Relaxed structures from a DFT study of interstitial H in amorphous In-Ga-Zn oxide (In:Ga:Zn = 1:1:2)

They can include metastable forms and reference structures, such as a clean host or a free molecule. Learned potentials proposed many of the starting structures, and made any amorphous part.

A periodic cell (Ga18In18O90Zn36), relaxed in r2SCAN:
162
Lattice="12.9094 0 0 0 12.9094 0 0 0 12.9094" pbc="T T T"
Ga 7.468 2.836 0.122
O 6.019 6.095 0.094
O 7.417 8.949 0.069
O 4.183 3.661 0.189
Ga 9.196 8.417 0.235
O 6.398 1.376 0.338
O 2.753 10.442 0.348
O 0.253 4.811 0.509
O 2.551 7.258 0.5
Zn 3.885 11.944 0.491
Ga 3.553 8.824 0.615
In 10.969 5.448 0.666
O 9.246 6.672 0.714
O 0.7 0.25 0.84
O 5.834 11.724 0.813
Ga 11.974 8.937 0.939
O 3.502 0.824 1.187
Zn 7.611 5.841 1.166
Zn 12.272 11.88 1.263
Zn 6.356 9.938 1.36
In 0.806 6.688 1.532
O 10.232 9.318 1.488
O 10.943 3.464 1.625
O 7.459 3.918 1.573
O 9.108 0.3 1.78
Zn 5.208 1.446 1.931
In 3.171 4.11 1.955
O 4.778 8.935 1.971
Ga 1.861 0.887 2.08
O 0.399 8.664 2.14
Zn 7.285 12.495 2.063
O 1.605 2.682 2.338
Zn 10.122 1.972 2.543
In 12.812 3.909 2.523
O 11.871 6.058 2.579
O 1.727 5.357 2.885
O 7.508 10.624 2.852
O 4.549 2.912 2.994
Zn 6.17 4.453 2.951
O 4.466 5.514 2.997
O 7.006 6.437 2.965
O 11.829 11.084 3.017
In 9.596 10.41 3.158
O 6.316 0.666 3.34
In 5.137 7.42 3.326
O 2.168 12.79 3.586
O 11.769 1.292 3.659
Zn 12.9 9.433 3.82
O 9.045 2.352 4.115
Zn 8.292 7.205 4.063
Ga 11.543 12.471 4.259
Ga 7.368 1.746 4.371
Zn 2.938 5.67 4.383
O 9.378 8.74 4.41
Zn 2.971 11.198 4.413
Zn 6.506 10.278 4.516
O 9.785 11.986 4.496
O 12.443 4.209 4.61
O 6.544 3.436 4.708
In 11.574 6.168 4.672
Ga 4.699 3.056 4.839
O 9.411 5.812 4.812
O 1.48 10.103 4.834
Zn 8.78 4.033 4.894
O 6.07 8.432 4.882
O 4.847 11.31 4.899
O 3.427 7.398 5.036
Zn 2.523 0.893 5.121
O 12.71 7.966 5.211
In 12.32 2.343 5.393
O 3.37 4.138 5.437
O 4.336 1.424 5.615
Ga 5.474 12.886 5.64
Zn 1.768 8.261 5.702
O 7.189 0.637 5.86
O 12.4 12.463 5.88
Zn 8.698 12.337 6.005
O 1.351 2.001 6.147
O 7.761 10.538 6.127
Ga 8.942 9.078 6.174
Zn 0.782 11.078 6.403
In 4.829 8.133 6.543
O 2.513 12.132 6.625
Zn 2.17 3.716 6.807
O 11.128 6.235 6.777
O 8.203 7.525 6.813
O 8.847 4.152 6.857
Ga 9.301 5.991 6.932
O 3.011 9.333 6.991
O 11.165 2.213 7.096
O 10.463 9.402 7.163
Zn 11.414 0.279 7.411
In 11.995 7.993 7.471
Ga 3.827 11.012 7.487
O 5.29 12.302 7.478
Zn 1.673 0.724 7.665
O 1.067 7.321 7.744
O 9.625 12.624 7.672
O 5.692 6.67 7.809
Zn 6.814 10.932 7.835
O 5.347 9.71 7.914
Ga 9.858 3.168 7.977
O 0.28 10.229 8.127
O 3.139 5 8.242
Zn 10.133 10.716 8.432
O 1.143 3.613 8.475
O 0.004 0.604 8.62
Zn 5.1 0.963 8.614
Zn 1.237 5.638 8.744
Zn 7.417 7.234 8.661
In 1.874 8.996 8.814
O 8.957 6.033 8.867
Ga 4.409 6.09 8.919
O 3.064 0.969 9.022
O 5.149 2.851 9.002
Zn 12.628 2.527 9.119
O 8.247 10.874 9.1
O 11.033 4.03 9.162
O 9.005 2.254 9.432
O 3.564 7.734 9.406
O 3.25 10.876 9.354
Zn 12.816 11.707 9.426
In 3.165 3.248 9.536
O 11.641 7.206 9.522
In 8.723 0.06 9.579
Ga 10.514 5.798 9.787
O 6.702 0.712 9.875
Zn 6.883 2.696 9.892
O 10.924 11.651 9.897
In 4.884 9.385 9.997
O 6.798 8.233 10.207
Ga 2.849 12.504 10.272
O 4.303 5.417 10.69
O 1.161 5.784 10.73
O 1.348 8.717 10.87
O 5.987 10.863 10.897
O 1.142 12.129 10.944
In 7.872 10.005 10.983
O 12.336 2.398 11.127
In 10.35 3.073 11.061
Zn 12.752 7.385 11.067
O 2.199 2.766 11.282
In 2.815 6.991 11.33
O 6.8 3.718 11.52
O 10.449 5.086 11.533
O 4.028 0.126 11.585
O 9.743 9.329 11.614
Zn 10.903 10.909 11.665
O 8.44 12.28 11.67
Zn 0.801 4.019 11.762
In 6.21 12.731 11.788
O 4.407 8.442 11.891
Zn 0.002 0.745 11.999
Zn 6.24 7.642 12.005
Zn 1.303 10.374 11.983
Ga 5.319 4.698 12.081
Zn 3.467 1.907 12.435
O 9.099 2.135 12.411
O 11.164 12.701 12.63
O 12.441 10.371 12.811
Ga 9.451 0.363 12.905
O 12.086 7.356 12.892

A periodic cell (Ga18HIn18O90Zn36, charge +1), relaxed in r2SCAN:
163
Lattice="12.9094 0 0 0 12.9094 0 0 0 12.9094" pbc="T T T"
O 7.375 8.976 0.047
O 5.985 6.093 0.128
Ga 7.443 2.783 0.198
Ga 9.157 8.492 0.216
O 6.384 1.312 0.45
O 4.226 3.566 0.383
O 2.707 10.403 0.36
O 0.165 4.795 0.511
In 10.968 5.628 0.505
O 2.569 7.194 0.535
Zn 3.797 11.932 0.5
Ga 3.529 8.798 0.625
O 9.218 6.743 0.673
O 0.656 0.184 0.785
O 5.73 11.665 0.79
Ga 11.96 8.945 0.931
Zn 7.614 5.869 1.118
O 3.416 0.812 1.223
Zn 12.224 11.836 1.231
O 10.749 3.657 1.416
Zn 6.302 9.899 1.377
In 0.819 6.661 1.538
O 10.219 9.348 1.469
O 7.522 3.945 1.6
O 9.05 12.759 1.736
H 9.904 3.548 1.879
Zn 5.06 1.525 2.027
O 4.748 8.875 1.982
Zn 7.068 12.492 2.049
Ga 1.728 0.873 2.05
In 3.086 4.019 2.081
O 0.397 8.634 2.109
O 1.371 2.673 2.29
In 12.631 3.941 2.493
O 11.871 6.063 2.558
O 7 6.509 2.928
O 7.402 10.634 2.878
O 1.654 5.315 2.974
O 11.833 11.013 3.003
Zn 9.89 0.936 3.1
Zn 6.37 4.602 3.055
O 4.502 5.347 3.076
In 9.5 10.494 3.078
O 6.344 0.855 3.295
In 5.083 7.371 3.338
O 3.955 2.572 3.361
O 2.005 0.003 3.643
O 11.79 1.115 3.694
Zn 0.06 9.436 3.781
O 9.019 2.367 3.965
Zn 8.26 7.261 4.085
Ga 11.728 12.28 4.343
Ga 7.326 1.913 4.431
Zn 2.903 5.673 4.42
O 9.38 8.813 4.363
O 9.82 12.145 4.405
O 11.802 4.036 4.488
Zn 6.418 10.293 4.547
Zn 2.709 1.449 4.643
In 11.555 6.341 4.622
Zn 2.904 11.453 4.591
O 6.433 3.522 4.684
O 9.454 5.865 4.712
Zn 9.671 3.943 4.763
O 1.495 10.155 4.821
O 6.066 8.416 4.878
O 4.849 11.444 4.892
Ga 4.679 3.171 5.003
O 3.461 7.404 4.967
O 12.789 7.991 5.189
In 12.365 2.244 5.382
O 3.378 4.275 5.605
Zn 1.834 8.325 5.627
Ga 5.454 0.055 5.742
O 7.198 0.704 5.844
O 4.341 1.525 5.833
O 1.425 2.063 6.003
O 12.425 12.338 5.99
Zn 8.691 12.366 5.975
Ga 8.95 9.091 6.143
O 7.78 10.57 6.099
Zn 0.827 10.969 6.486
In 4.857 8.069 6.554
O 9.076 4.074 6.661
O 11.13 6.291 6.718
O 8.209 7.514 6.747
O 2.556 11.998 6.661
Ga 9.3 5.955 6.821
Zn 2.171 3.725 6.904
O 3.032 9.237 7.003
O 11.247 2.16 7.121
O 10.468 9.414 7.136
Zn 11.433 0.23 7.491
Zn 1.788 0.703 7.466
In 12.002 8.007 7.513
Ga 3.863 10.947 7.522
O 5.324 12.282 7.531
O 9.609 12.646 7.649
O 5.692 6.603 7.831
O 1.033 7.244 7.808
Zn 6.825 10.91 7.817
O 5.362 9.674 7.907
Ga 9.905 3.141 7.961
O 0.271 10.106 8.16
O 3.121 4.971 8.353
Zn 10.129 10.722 8.413
O 0.139 0.55 8.542
O 1.131 3.562 8.513
Zn 5.088 0.973 8.625
Zn 7.43 7.191 8.631
Zn 1.209 5.585 8.798
O 8.924 5.928 8.751
In 1.901 8.902 8.82
O 3.059 0.956 8.996
O 5.143 2.868 9.019
Ga 4.433 6.03 8.983
Zn 12.638 2.429 9.108
O 8.256 10.877 9.079
O 11.051 3.999 9.16
O 9.001 2.257 9.424
O 3.592 7.681 9.439
O 3.25 10.828 9.369
Zn 12.871 11.668 9.383
In 8.663 0.071 9.546
O 11.556 7.204 9.524
In 3.155 3.192 9.577
Ga 10.471 5.754 9.718
O 10.974 11.661 9.845
O 6.67 0.734 9.912
Zn 6.841 2.708 9.948
In 4.88 9.351 10.01
O 6.805 8.199 10.194
Ga 2.841 12.486 10.241
O 4.292 5.37 10.776
O 1.121 5.761 10.776
O 5.968 10.87 10.846
O 1.359 8.672 10.878
O 1.142 12.099 10.928
Zn 12.739 7.39 11.006
In 7.845 10.01 10.953
O 12.306 2.359 11.116
In 10.312 3.038 11.075
O 2.202 2.786 11.344
In 2.807 6.949 11.355
O 10.348 5.074 11.471
O 3.986 0.12 11.593
O 6.746 3.664 11.613
O 9.719 9.351 11.581
Zn 10.909 10.896 11.601
O 8.393 12.26 11.631
Zn 0.757 3.997 11.766
In 6.16 12.713 11.804
Zn 12.877 0.686 11.948
O 4.393 8.421 11.907
Zn 6.228 7.62 11.998
Zn 1.295 10.345 11.962
Ga 5.275 4.655 12.192
Zn 3.428 1.877 12.473
O 9.076 2.073 12.475
O 11.13 12.671 12.611
O 12.425 10.353 12.775
Ga 9.407 0.281 12.89
O 12.101 7.385 12.851

A periodic cell (Ga18HIn18O90Zn36, charge +1), relaxed in HSE06:
163
Lattice="12.9094 0 0 0 12.9094 0 0 0 12.9094" pbc="T T T"
O 7.377 8.978 0.047
O 6.006 6.105 0.122
Ga 7.438 2.794 0.185
Ga 9.152 8.49 0.215
O 6.358 1.338 0.403
O 4.21 3.601 0.377
O 2.716 10.409 0.366
O 0.173 4.811 0.512
In 10.976 5.63 0.5
O 2.555 7.216 0.52
Zn 3.809 11.944 0.492
Ga 3.53 8.805 0.627
O 9.228 6.739 0.653
O 0.629 0.203 0.809
O 5.743 11.678 0.789
Ga 11.951 8.939 0.934
Zn 7.622 5.875 1.129
O 3.406 0.825 1.208
Zn 12.216 11.832 1.238
O 10.772 3.677 1.421
Zn 6.301 9.903 1.375
In 0.824 6.666 1.533
O 10.211 9.339 1.474
O 7.507 3.948 1.589
O 9.041 12.792 1.72
H 9.933 3.561 1.882
Ga 1.729 0.886 2.046
Zn 5.06 1.522 2.011
O 4.754 8.858 1.977
In 3.097 4.026 2.084
O 0.387 8.623 2.103
Zn 7.081 12.482 2.058
O 1.376 2.686 2.3
In 12.651 3.965 2.487
O 11.889 6.061 2.563
O 7.006 6.511 2.946
O 7.412 10.624 2.88
O 1.675 5.326 2.952
O 11.819 11.001 3.014
Zn 9.881 0.935 3.108
Zn 6.373 4.606 3.06
O 4.508 5.363 3.075
In 9.498 10.463 3.093
O 6.357 0.873 3.265
In 5.094 7.374 3.345
O 3.965 2.587 3.352
O 2.034 0.015 3.628
O 11.778 1.093 3.723
Zn 0.065 9.424 3.778
O 9.013 2.366 3.974
Zn 8.267 7.231 4.126
Ga 7.32 1.911 4.425
Zn 2.922 5.673 4.411
O 9.374 8.807 4.377
O 9.799 12.126 4.394
Ga 11.7 12.26 4.355
O 11.829 4.032 4.479
Zn 2.708 1.468 4.632
In 11.57 6.329 4.625
Zn 6.422 10.289 4.554
Zn 2.903 11.453 4.582
O 6.43 3.518 4.685
O 9.486 5.851 4.716
Zn 9.681 3.929 4.785
O 1.503 10.144 4.812
O 6.042 8.42 4.89
O 4.856 11.453 4.877
Ga 4.681 3.171 5
O 3.466 7.401 4.973
O 12.793 7.972 5.182
In 12.365 2.246 5.368
O 3.372 4.265 5.595
Zn 1.838 8.324 5.62
Ga 5.442 0.051 5.746
O 7.186 0.69 5.821
O 4.342 1.526 5.818
O 1.411 2.058 5.994
O 12.393 12.283 5.998
Zn 8.684 12.357 5.979
O 7.788 10.552 6.112
Ga 8.959 9.077 6.156
Zn 0.831 10.954 6.48
In 4.843 8.074 6.558
O 9.084 4.074 6.68
O 11.142 6.288 6.716
O 8.215 7.49 6.727
O 2.556 11.989 6.66
Ga 9.319 5.946 6.831
Zn 2.163 3.72 6.89
O 3.03 9.234 7.01
O 11.227 2.148 7.077
O 10.458 9.381 7.173
Zn 11.425 0.231 7.479
Zn 1.777 0.691 7.46
In 11.998 7.989 7.53
Ga 3.853 10.944 7.533
O 5.314 12.277 7.525
O 9.597 12.638 7.66
O 5.669 6.616 7.832
O 1.022 7.245 7.822
Zn 6.817 10.897 7.815
O 5.348 9.674 7.912
Ga 9.919 3.124 7.962
O 0.289 10.096 8.16
O 3.123 4.967 8.365
Zn 10.11 10.716 8.428
O 0.129 0.548 8.534
O 1.141 3.555 8.508
Zn 5.075 0.965 8.628
Zn 7.419 7.174 8.624
Zn 1.22 5.585 8.81
O 8.933 5.938 8.755
In 1.897 8.896 8.818
O 3.048 0.948 8.995
O 5.117 2.864 9.012
Ga 4.419 6.043 8.992
Zn 12.662 2.417 9.133
O 8.239 10.888 9.091
O 11.052 3.991 9.157
O 9.034 2.233 9.424
O 3.588 7.697 9.444
O 3.258 10.832 9.375
Zn 12.882 11.66 9.38
In 8.642 0.078 9.539
O 11.557 7.188 9.531
In 3.141 3.181 9.557
Ga 10.472 5.742 9.723
O 10.997 11.634 9.841
O 6.663 0.743 9.908
Zn 6.798 2.714 9.959
In 4.88 9.36 10.011
O 6.801 8.21 10.184
Ga 2.841 12.485 10.246
O 4.308 5.42 10.787
O 1.14 5.774 10.781
O 1.36 8.678 10.873
O 5.971 10.867 10.86
O 1.148 12.098 10.931
Zn 12.746 7.39 11.008
In 7.838 10.006 10.95
O 12.301 2.355 11.123
In 10.318 3.033 11.066
O 2.222 2.804 11.332
In 2.81 6.972 11.354
O 10.366 5.057 11.471
O 3.995 0.123 11.584
O 6.736 3.683 11.608
O 9.7 9.364 11.589
Zn 10.905 10.898 11.603
O 8.391 12.289 11.614
Zn 0.781 4.013 11.772
In 6.166 12.714 11.799
O 4.388 8.439 11.905
Zn 12.856 0.677 11.963
Zn 6.219 7.636 11.995
Zn 1.294 10.345 11.975
Ga 5.274 4.681 12.197
Zn 3.451 1.894 12.463
O 9.078 2.093 12.47
O 11.114 12.668 12.615
O 12.419 10.349 12.787
Ga 9.399 0.3 12.881
O 12.093 7.385 12.852

A periodic cell (Ga18In18O90Zn36), relaxed in r2SCAN:
162
Lattice="12.9094 0 0 0 12.9094 0 0 0 12.9094" pbc="T T T"
O 7.348 9.044 0.021
Ga 7.437 2.794 0.136
O 5.966 6.118 0.094
Ga 9.114 8.578 0.23
O 6.409 1.304 0.43
O 2.693 10.448 0.366
O 4.29 3.545 0.459
Zn 3.786 11.979 0.513
In 10.819 5.783 0.6
O 2.588 7.289 0.572
Ga 3.555 8.869 0.636
O 1.153 4.659 0.743
O 0.642 0.185 0.803
O 11.213 3.745 0.821
O 9.102 6.857 0.797
O 5.711 11.683 0.769
Ga 11.989 8.92 0.918
O 3.4 0.854 1.23
Zn 7.532 5.875 1.157
Zn 12.198 11.837 1.225
Zn 6.296 9.941 1.381
O 7.398 3.951 1.549
O 10.248 9.372 1.454
In 0.922 6.658 1.653
O 9.041 12.773 1.692
Zn 5.04 1.697 1.98
In 2.902 4.104 2.024
O 4.753 8.93 2.009
Zn 7.035 12.565 2.002
Ga 1.72 0.844 2.069
O 0.377 8.621 2.143
In 12.647 3.887 2.359
O 11.89 5.998 2.463
O 1.329 2.568 2.637
O 7.396 10.688 2.861
Zn 6.213 4.579 2.997
O 4.397 5.415 3.008
O 6.943 6.48 2.972
O 11.822 11.023 3.008
Zn 9.853 0.955 3.069
In 9.489 10.513 3.062
O 6.284 0.912 3.245
O 1.552 5.379 3.242
O 3.921 2.698 3.326
In 5.052 7.397 3.35
O 11.742 1.115 3.689
O 2.022 12.881 3.65
Zn 0.03 9.448 3.803
O 8.988 2.343 3.992
Zn 8.251 7.246 4.073
O 9.346 8.829 4.33
Ga 11.695 12.294 4.349
Ga 7.283 1.922 4.406
O 11.739 4.026 4.361
O 9.791 12.154 4.386
Zn 2.603 1.579 4.516
Zn 2.94 5.657 4.504
Zn 6.423 10.303 4.528
In 11.627 6.258 4.59
Zn 2.888 11.454 4.608
O 6.399 3.538 4.657
Zn 9.619 3.957 4.71
O 9.504 5.889 4.657
O 1.484 10.132 4.836
O 6.071 8.432 4.88
O 4.834 11.415 4.882
Ga 4.658 3.15 5.007
O 3.481 7.42 5.004
O 12.781 7.957 5.166
In 12.323 2.298 5.338
Zn 1.827 8.308 5.643
Ga 5.4 0.051 5.705
O 3.445 4.291 5.705
O 7.149 0.688 5.799
O 4.268 1.496 5.763
O 1.379 2.094 5.979
O 12.399 12.32 5.994
Zn 8.67 12.387 5.957
Ga 8.95 9.089 6.119
O 7.784 10.571 6.083
Zn 0.809 10.965 6.486
O 9.114 4.098 6.636
In 4.865 8.084 6.56
O 11.175 6.24 6.697
O 8.225 7.499 6.713
O 2.529 11.996 6.67
Ga 9.337 5.954 6.793
Zn 2.128 3.737 6.887
O 3.026 9.244 7.018
O 11.241 2.22 7.111
O 10.463 9.386 7.132
Zn 1.766 0.727 7.431
Zn 11.438 0.294 7.477
In 11.996 7.973 7.501
Ga 3.845 10.953 7.522
O 5.305 12.279 7.499
O 9.631 12.634 7.612
O 1.044 7.251 7.796
Zn 6.814 10.921 7.784
O 5.689 6.624 7.853
O 5.36 9.682 7.907
Ga 9.841 3.129 7.994
O 0.268 10.105 8.162
O 3.111 5.011 8.374
Zn 10.137 10.75 8.37
O 1.109 3.593 8.499
O 0.131 0.603 8.552
Zn 5.1 0.971 8.601
Zn 7.447 7.18 8.615
O 8.947 5.933 8.72
Zn 1.213 5.6 8.821
In 1.892 8.909 8.829
O 5.175 2.885 8.896
O 3.068 0.95 8.955
Ga 4.429 6.057 9.011
O 8.254 10.904 9.038
Zn 12.582 2.499 9.135
O 8.721 2.217 9.152
O 10.964 3.87 9.328
O 3.246 10.836 9.373
Zn 12.881 11.695 9.351
In 8.59 0.121 9.473
In 3.206 3.182 9.485
O 11.593 7.112 9.497
O 3.583 7.703 9.466
Ga 10.454 5.688 9.726
Zn 6.893 2.741 9.822
O 11.005 11.63 9.82
O 6.59 0.719 9.922
In 4.882 9.362 10.003
O 6.826 8.209 10.176
Ga 2.85 12.507 10.226
O 4.292 5.408 10.803
O 1.142 5.761 10.811
O 5.975 10.873 10.822
O 1.338 8.666 10.886
In 7.859 10.037 10.908
O 1.151 12.106 10.917
Zn 12.73 7.351 11.005
O 12.53 2.412 11.192
O 2.375 2.772 11.281
In 2.817 6.975 11.403
O 10.296 5.247 11.52
O 3.981 0.108 11.595
O 6.695 3.634 11.554
O 9.72 9.361 11.576
Zn 10.925 10.905 11.577
O 8.401 12.271 11.579
In 10.684 3.215 11.684
Zn 1.023 4.015 11.825
In 6.153 12.712 11.788
Zn 0.042 0.659 11.932
O 4.403 8.468 11.915
Zn 6.235 7.643 11.977
Zn 1.3 10.348 11.95
Ga 5.269 4.64 12.203
O 9.084 2.085 12.426
Zn 3.535 1.891 12.467
O 11.143 12.693 12.584
Ga 9.404 0.287 12.841
O 12.428 10.343 12.772
O 12.17 7.319 12.884

A periodic cell (Ga18In18O90Zn36), relaxed in HSE06:
162
Lattice="12.9094 0 0 0 12.9094 0 0 0 12.9094" pbc="T T T"
O 7.352 9.045 0.027
Ga 7.421 2.803 0.126
O 5.993 6.126 0.083
Ga 9.113 8.576 0.229
O 6.381 1.323 0.395
O 4.277 3.582 0.444
O 2.703 10.454 0.366
Zn 3.795 11.989 0.506
In 10.84 5.792 0.606
O 2.581 7.308 0.557
Ga 3.558 8.875 0.636
O 9.114 6.841 0.739
O 0.625 0.194 0.824
O 1.166 4.675 0.751
O 5.721 11.693 0.771
O 11.22 3.765 0.876
Ga 11.985 8.917 0.923
O 3.391 0.867 1.212
Zn 7.541 5.883 1.168
Zn 12.191 11.836 1.236
Zn 6.296 9.945 1.381
O 7.384 3.955 1.538
O 10.241 9.352 1.466
In 0.939 6.669 1.655
O 9.029 12.794 1.681
Zn 5.034 1.682 1.982
In 2.917 4.115 2.022
O 4.758 8.914 2.004
Zn 7.044 12.554 2.012
Ga 1.723 0.857 2.063
O 0.381 8.618 2.134
In 12.68 3.921 2.373
O 11.913 6.015 2.463
O 1.334 2.58 2.63
O 7.407 10.674 2.866
Zn 6.222 4.589 3.004
O 4.407 5.434 3.009
O 6.95 6.49 2.983
O 11.808 11.01 3.019
Zn 9.845 0.957 3.072
In 9.486 10.482 3.08
O 6.297 0.922 3.227
O 1.577 5.388 3.225
O 3.926 2.714 3.316
In 5.062 7.404 3.356
O 2.053 12.892 3.633
O 11.733 1.092 3.702
Zn 0.04 9.436 3.798
O 8.979 2.347 3.99
Zn 8.241 7.226 4.131
Ga 7.278 1.922 4.404
O 11.766 4.035 4.357
O 9.342 8.825 4.351
O 9.773 12.137 4.375
Ga 11.669 12.277 4.358
Zn 2.599 1.589 4.512
Zn 2.962 5.659 4.5
Zn 6.428 10.297 4.537
O 9.528 5.881 4.644
In 11.626 6.262 4.587
Zn 2.888 11.454 4.601
O 6.392 3.533 4.657
Zn 9.624 3.953 4.72
O 1.491 10.124 4.829
O 6.054 8.431 4.892
O 4.84 11.422 4.87
Ga 4.654 3.151 5.003
O 3.488 7.419 5.013
O 12.786 7.939 5.153
In 12.314 2.298 5.312
Zn 1.83 8.308 5.639
Ga 5.393 0.048 5.706
O 4.27 1.496 5.742
O 3.428 4.275 5.696
O 7.141 0.675 5.781
O 1.355 2.087 5.967
O 12.369 12.274 5.998
Zn 8.666 12.38 5.961
Ga 8.963 9.078 6.138
O 7.793 10.554 6.098
Zn 0.811 10.953 6.48
O 9.101 4.108 6.636
In 4.854 8.09 6.565
O 11.177 6.241 6.688
O 8.232 7.477 6.698
O 2.524 11.995 6.671
Ga 9.349 5.947 6.809
Zn 2.104 3.726 6.868
O 11.17 2.188 7.017
O 3.026 9.246 7.024
O 10.457 9.35 7.178
Zn 1.742 0.72 7.433
Zn 11.421 0.299 7.458
In 11.988 7.945 7.527
Ga 3.834 10.956 7.531
O 5.296 12.274 7.491
O 9.617 12.614 7.626
O 1.033 7.259 7.809
Zn 6.805 10.907 7.78
O 5.673 6.64 7.857
O 5.346 9.682 7.912
Ga 9.831 3.105 7.967
O 0.29 10.11 8.166
O 3.118 5.009 8.382
Zn 10.12 10.743 8.391
O 0.102 0.623 8.548
O 1.119 3.588 8.498
Zn 5.088 0.962 8.604
Zn 7.442 7.158 8.619
O 8.963 5.935 8.732
Zn 1.23 5.602 8.828
In 1.889 8.91 8.826
O 5.16 2.878 8.885
O 3.055 0.944 8.954
Ga 4.418 6.072 9.017
O 8.692 2.201 9.107
O 8.234 10.911 9.052
Zn 12.588 2.512 9.175
O 10.969 3.84 9.277
Zn 12.888 11.703 9.345
O 3.255 10.843 9.378
In 8.556 0.124 9.459
In 3.202 3.173 9.46
O 11.6 7.07 9.502
O 3.58 7.722 9.466
Ga 10.471 5.637 9.724
Zn 6.88 2.747 9.808
O 11.028 11.603 9.823
O 6.573 0.717 9.923
In 4.885 9.371 10.002
O 6.825 8.22 10.17
Ga 2.853 12.507 10.23
O 4.311 5.461 10.811
O 1.17 5.777 10.815
O 5.976 10.865 10.844
O 1.337 8.673 10.879
In 7.851 10.035 10.909
O 1.157 12.109 10.916
Zn 12.738 7.345 11.006
O 12.532 2.412 11.224
O 2.403 2.792 11.264
In 2.824 7.003 11.399
O 6.686 3.642 11.543
O 10.369 5.201 11.522
O 3.988 0.112 11.588
O 9.702 9.38 11.587
Zn 10.923 10.91 11.582
O 8.397 12.298 11.561
In 10.72 3.194 11.781
Zn 1.078 4.042 11.833
In 6.154 12.711 11.785
Zn 0.037 0.644 11.946
O 4.4 8.484 11.911
Zn 6.229 7.66 11.976
Zn 1.297 10.348 11.961
Ga 5.275 4.663 12.197
O 9.085 2.099 12.444
Zn 3.565 1.909 12.454
O 11.129 12.696 12.593
Ga 9.391 0.294 12.836
O 12.421 10.343 12.786
O 12.163 7.326 12.882

A periodic cell (Ga18HIn18O90Zn36, charge -1), relaxed in r2SCAN:
163
Lattice="12.9094 0 0 0 12.9094 0 0 0 12.9094" pbc="T T T"
O 12.017 7.218 0.033
O 5.979 6.053 0.128
O 7.312 9.032 0.057
Ga 9.075 8.574 0.31
O 6.68 1.397 0.427
O 2.725 10.474 0.375
O 4.27 3.53 0.468
O 2.498 7.334 0.6
Zn 3.811 12.02 0.552
O 11.437 3.653 0.692
In 10.488 5.544 0.718
Ga 3.537 8.866 0.672
O 0.699 0.149 0.796
O 1.24 4.649 0.757
O 5.742 11.77 0.778
O 8.592 4.236 0.872
Ga 11.912 8.851 0.915
Zn 7.488 5.751 1.226
O 9.068 7.001 1.248
Zn 12.256 11.775 1.213
O 3.496 0.908 1.283
O 10.224 9.523 1.404
Zn 6.283 10.012 1.387
In 0.792 6.604 1.603
O 9.084 12.8 1.676
Zn 5.197 2.021 1.949
H 6.384 3.512 2.034
O 4.766 8.945 2.018
Zn 7.041 12.704 1.995
Ga 1.784 0.834 2.054
In 2.896 4.131 2.067
O 0.252 8.543 2.187
In 12.665 3.84 2.368
O 11.787 5.872 2.453
O 1.351 2.543 2.644
O 7.372 10.775 2.86
O 6.913 6.414 3.026
In 9.463 10.602 3.031
O 11.841 11.039 3.017
Zn 9.828 1.002 3.078
O 4.303 5.509 3.058
Zn 6.082 4.608 3.167
O 6.24 0.98 3.272
O 1.439 5.383 3.281
O 3.894 2.767 3.416
In 5.056 7.443 3.411
Zn 8.581 7.186 3.546
O 11.717 1.147 3.698
O 2.013 12.882 3.656
Zn 0.005 9.442 3.818
O 8.918 2.397 3.952
O 9.322 8.846 4.221
Ga 11.696 12.317 4.332
O 11.754 3.982 4.396
O 9.788 12.196 4.391
Zn 2.588 1.605 4.492
Ga 7.228 1.975 4.455
Zn 2.85 5.686 4.521
Zn 6.398 10.347 4.509
O 9.561 5.904 4.596
In 11.7 6.199 4.597
Zn 2.871 11.461 4.624
Zn 9.64 3.971 4.68
O 1.466 10.13 4.84
O 6.357 3.571 4.864
O 5.969 8.525 4.928
O 4.811 11.453 4.865
Ga 4.606 3.167 5.127
O 3.444 7.419 5.054
O 12.779 7.94 5.189
In 12.322 2.263 5.38
Ga 5.377 0.066 5.713
Zn 1.808 8.314 5.667
O 7.134 0.687 5.813
O 4.222 1.493 5.83
O 3.388 4.346 5.759
O 1.38 2.077 5.996
Ga 8.903 9.026 6.018
O 12.404 12.344 5.977
Zn 8.649 12.378 5.96
O 7.782 10.556 6.056
Zn 0.79 10.961 6.494
O 9.139 4.112 6.599
In 4.826 8.075 6.604
O 11.159 6.226 6.697
O 2.518 11.969 6.691
Ga 9.313 5.972 6.767
O 8.205 7.5 6.757
Zn 2.073 3.751 6.903
O 10.43 9.364 7.046
O 2.996 9.239 7.062
O 11.25 2.2 7.167
Zn 1.777 0.707 7.433
Zn 11.424 0.249 7.485
In 11.971 7.967 7.496
O 5.297 12.253 7.501
Ga 3.829 10.937 7.563
O 9.624 12.591 7.62
O 1.016 7.223 7.817
Zn 6.809 10.875 7.759
O 5.659 6.617 7.892
Ga 9.824 3.143 7.983
O 5.341 9.667 7.954
O 0.245 10.071 8.151
Zn 10.093 10.681 8.34
O 3.083 5.006 8.443
O 0.13 0.537 8.54
O 1.073 3.585 8.503
Zn 5.09 0.94 8.606
Zn 7.429 7.176 8.636
O 8.916 5.905 8.712
O 5.153 2.856 8.877
Zn 1.176 5.589 8.866
In 1.855 8.874 8.859
O 3.057 0.925 8.975
O 8.662 2.191 9.047
O 8.226 10.872 9.042
Zn 12.572 2.44 9.094
Ga 4.404 6.059 9.06
O 10.931 3.875 9.339
O 3.239 10.824 9.412
Zn 12.868 11.649 9.37
In 8.583 0.1 9.477
In 3.19 3.153 9.485
O 11.571 7.12 9.506
O 3.558 7.703 9.512
Ga 10.416 5.708 9.732
Zn 6.882 2.732 9.779
O 10.995 11.503 9.814
O 6.589 0.703 9.928
In 4.871 9.359 10.056
O 6.801 8.181 10.22
Ga 2.852 12.493 10.262
O 4.286 5.42 10.851
O 1.097 5.739 10.853
O 1.287 8.626 10.911
In 7.846 10.014 10.93
O 5.963 10.869 10.888
O 1.15 12.068 10.926
O 12.572 2.349 11.122
Zn 12.642 7.296 11.09
O 2.376 2.768 11.289
In 2.772 6.96 11.446
O 6.689 3.605 11.519
O 10.281 5.273 11.523
O 3.995 0.119 11.616
In 10.759 3.237 11.598
O 9.685 9.259 11.604
Zn 10.933 10.792 11.58
O 8.424 12.196 11.571
In 6.196 12.752 11.815
Zn 0.041 0.627 11.937
Zn 1.006 3.982 11.857
Zn 6.211 7.611 12.036
O 4.386 8.431 11.959
Zn 1.317 10.312 11.971
O 9.217 1.947 12.123
Ga 5.273 4.59 12.204
Zn 3.503 1.884 12.495
O 11.193 12.591 12.575
Ga 9.464 0.23 12.8
O 12.448 10.257 12.778
Ga 7.743 2.873 12.898
